Relaxed structures: BiOBr on PtTeS

In the stack, the two sheets are strained by up to about 3% to share a cell.

The stack (Bi24Br24O24Pt15S15Te15), relaxed in r2SCAN+rVV10:
117
Lattice="11.1476 0 0 -5.5738 16.4019 0 0 0 25.7354" pbc="T T F"
Te -0.006 2.17 6.996
Te 3.721 2.17 6.995
Te 7.433 2.173 7.002
Te 1.857 5.454 6.994
Te 5.577 5.452 7
Te 9.287 5.451 7.001
Te 0 8.734 6.997
Te 3.717 8.736 6.996
Te 7.432 8.731 7.002
Te -1.855 12.011 6.999
Te 1.859 12.018 6.997
Te 5.57 12.011 6.998
Te -3.717 15.29 6.997
Te 0.006 15.293 6.998
Te 3.712 15.295 6.999
Pt 0 0 8.443
Pt 3.716 -0.001 8.44
Pt 1.858 3.282 8.434
Pt 5.574 3.282 8.449
Pt 0 6.563 8.443
Pt 3.716 6.564 8.439
Pt -1.857 9.842 8.448
Pt 1.858 9.846 8.44
Pt 5.573 9.843 8.448
Pt -3.716 13.12 8.443
Pt 0.001 13.124 8.447
Pt 3.716 13.125 8.447
Pt 7.432 0.003 8.451
Pt 9.29 3.282 8.451
Pt 7.432 6.562 8.453
S 1.861 1.097 9.638
S 0.011 4.384 9.65
S 3.705 4.385 9.643
S 1.859 7.675 9.64
S 5.565 1.105 9.661
S 9.295 1.106 9.664
S 7.43 4.386 9.668
S -1.856 7.663 9.663
S 5.57 7.665 9.661
S -3.715 10.937 9.659
S 0 10.95 9.657
S 3.714 10.953 9.655
S -1.865 14.218 9.652
S 1.857 14.234 9.662
S 5.581 14.22 9.656
Br 7.28 1.539 13.034
Br -1.097 4.269 13.049
Br 7.28 7.002 13.034
Br -1.088 9.734 13.035
Br 4.495 9.73 13.038
Br -3.871 12.482 13.036
Br 1.704 12.465 13.031
Br -1.076 15.215 13.042
Br 4.483 15.211 13.037
Br 1.7 1.547 13.065
Br 4.504 4.269 13.057
Br 1.7 6.991 13.059
Bi 4.493 1.536 14.63
Bi 10.062 1.536 14.628
Bi 1.703 4.27 14.633
Bi 7.278 4.27 14.625
Bi -1.086 7.003 14.628
Bi 4.493 7.004 14.63
Bi 1.703 9.739 14.63
Bi 7.278 9.735 14.627
Bi -1.083 12.47 14.629
Bi 4.49 12.471 14.629
Bi -3.871 15.203 14.631
Bi 1.704 15.206 14.626
O 0.309 0.17 15.887
O 3.097 0.171 15.887
O 5.885 0.171 15.887
O 8.67 0.171 15.886
O 0.309 2.906 15.889
O 3.097 2.906 15.889
O 5.885 2.904 15.888
O 8.67 2.904 15.888
O 0.309 5.638 15.888
O 3.097 5.639 15.888
O 5.884 5.64 15.888
O 8.67 5.64 15.888
O -2.478 8.373 15.886
O 0.309 8.374 15.886
O 3.097 8.373 15.887
O 5.885 8.373 15.886
O -2.477 11.107 15.885
O 0.31 11.106 15.885
O 3.096 11.106 15.885
O 5.883 11.107 15.885
O -2.477 13.84 15.885
O 0.31 13.839 15.885
O 3.097 13.839 15.885
O 5.883 13.84 15.885
Bi 1.703 1.538 17.135
Bi 7.277 1.539 17.137
Bi -1.084 4.27 17.136
Bi 4.49 4.27 17.136
Bi 1.703 7.003 17.136
Bi 7.277 7.002 17.137
Bi -1.083 9.736 17.137
Bi 4.49 9.737 17.137
Bi -3.87 12.471 17.137
Bi 1.704 12.473 17.137
Bi -1.083 15.206 17.136
Bi 4.49 15.207 17.137
Br 4.49 1.536 18.738
Br 10.065 1.536 18.738
Br 1.704 4.271 18.738
Br 7.277 4.271 18.738
Br -1.083 7.005 18.738
Br 4.49 7.005 18.738
Br 1.704 9.739 18.737
Br 7.277 9.739 18.737
Br -1.083 12.472 18.737
Br 4.49 12.471 18.737
Br -3.87 15.205 18.738
Br 1.704 15.204 18.738
